Relaxed structures: TiMnTe4

Biaxial strain was applied to TiMnTe4 in the (0001) plane. Positive strain is tensile. The atoms and the rest of the lattice relaxed, so that the only stress is the imposed one.

TiMnTe4 (P-3m1), spin-polarized, relaxed in LDA (GPAW):
{"group": "P-3m1", "cell": {"a": 3.657, "c": 12.13}, "sites": [["Mn", "1a", 0, 0, 0], ["Te", "2d", "1/3", "2/3", 0.1228], ["Te", "2d", "1/3", "2/3", 0.6406], ["Ti", "1b", 0, 0, 0.5]]}

TiMnTe4 (P-3m1), spin-polarized, relaxed in BEEF-vdW (VASP):
{"group": "P-3m1", "cell": {"a": 3.836, "c": 13.262}, "sites": [["Mn", "1a", 0, 0, 0], ["Te", "2d", "1/3", "2/3", 0.1165], ["Te", "2d", "1/3", "2/3", 0.6288], ["Ti", "1b", 0, 0, 0.5]]}

TiMnTe4 (P-3m1), -1.5% biaxial strain in the (0001) plane, spin-polarized, relaxed in rev-vdW-DF2 (VASP):
{"group": "P-3m1", "cell": {"a": 3.708, "c": 12.785}, "sites": [["Mn", "1a", 0, 0, 0], ["Te", "2d", "1/3", "2/3", 0.1214], ["Te", "2d", "1/3", "2/3", 0.6362], ["Ti", "1b", 0, 0, 0.5]]}

TiMnTe4 (P-3m1), -1.5% biaxial strain in the (0001) plane, spin-polarized, relaxed in r2SCAN+rVV10 (VASP) (doubtful):
{"group": "P-3m1", "cell": {"a": 3.782, "c": 13.094}, "sites": [["Mn", "1a", 0, 0, 0], ["Te", "2d", "1/3", "2/3", 0.1198], ["Te", "2d", "1/3", "2/3", 0.6299], ["Ti", "1b", 0, 0, 0.5]]}

TiMnTe4 (P-3m1), +1.5% biaxial strain in the (0001) plane, spin-polarized, relaxed in rev-vdW-DF2 (VASP):
{"group": "P-3m1", "cell": {"a": 3.821, "c": 12.37}, "sites": [["Mn", "1a", 0, 0, 0], ["Te", "2d", "1/3", "2/3", 0.1211], ["Te", "2d", "1/3", "2/3", 0.6365], ["Ti", "1b", 0, 0, 0.5]]}

TiMnTe4 (P-3m1), +1.5% biaxial strain in the (0001) plane, spin-polarized, relaxed in r2SCAN+rVV10 (VASP):
{"group": "P-3m1", "cell": {"a": 3.897, "c": 12.593}, "sites": [["Mn", "1a", 0, 0, 0], ["Te", "2d", "1/3", "2/3", 0.1196], ["Te", "2d", "1/3", "2/3", 0.6309], ["Ti", "1b", 0, 0, 0.5]]}

TiMnTe4 (P-3m1), +3% biaxial strain in the (0001) plane, spin-polarized, relaxed in rev-vdW-DF2 (VASP):
{"group": "P-3m1", "cell": {"a": 3.877, "c": 12.213}, "sites": [["Mn", "1a", 0, 0, 0], ["Te", "2d", "1/3", "2/3", 0.1206], ["Te", "2d", "1/3", "2/3", 0.6363], ["Ti", "1b", 0, 0, 0.5]]}

TiMnTe4 (P-3m1), +3% biaxial strain in the (0001) plane, spin-polarized, relaxed in LDA (GPAW):
{"group": "P-3m1", "cell": {"a": 3.767, "c": 11.821}, "sites": [["Mn", "1a", 0, 0, 0], ["Te", "2d", "1/3", "2/3", 0.1215], ["Te", "2d", "1/3", "2/3", 0.6402], ["Ti", "1b", 0, 0, 0.5]]}

TiMnTe4 (P-3m1), +3% biaxial strain in the (0001) plane, spin-polarized, relaxed in BEEF-vdW (VASP):
{"group": "P-3m1", "cell": {"a": 3.951, "c": 12.817}, "sites": [["Mn", "1a", 0, 0, 0], ["Te", "2d", "1/3", "2/3", 0.1165], ["Te", "2d", "1/3", "2/3", 0.6292], ["Ti", "1b", 0, 0, 0.5]]}

TiMnTe4 (P-3m1), +3% biaxial strain in the (0001) plane, spin-polarized, relaxed in r2SCAN+rVV10 (VASP):
{"group": "P-3m1", "cell": {"a": 3.955, "c": 12.374}, "sites": [["Mn", "1a", 0, 0, 0], ["Te", "2d", "1/3", "2/3", 0.119], ["Te", "2d", "1/3", "2/3", 0.6312], ["Ti", "1b", 0, 0, 0.5]]}

TiMnTe4 (P-3m1), +3% biaxial strain in the (0001) plane, other dimensions held, spin-polarized, relaxed in rev-vdW-DF2 (VASP):
{"group": "P-3m1", "cell": {"a": 3.877, "c": 12.568}, "sites": [["Mn", "1a", 0, 0, 0], ["Te", "2d", "1/3", "2/3", 0.1183], ["Te", "2d", "1/3", "2/3", 0.6332], ["Ti", "1b", 0, 0, 0.5]]}

TiMnTe4 (P-3m1), +3% biaxial strain in the (0001) plane, other dimensions held, spin-polarized, relaxed in r2SCAN+rVV10 (VASP):
{"group": "P-3m1", "cell": {"a": 3.955, "c": 12.801}, "sites": [["Mn", "1a", 0, 0, 0], ["Te", "2d", "1/3", "2/3", 0.1163], ["Te", "2d", "1/3", "2/3", 0.6276], ["Ti", "1b", 0, 0, 0.5]]}
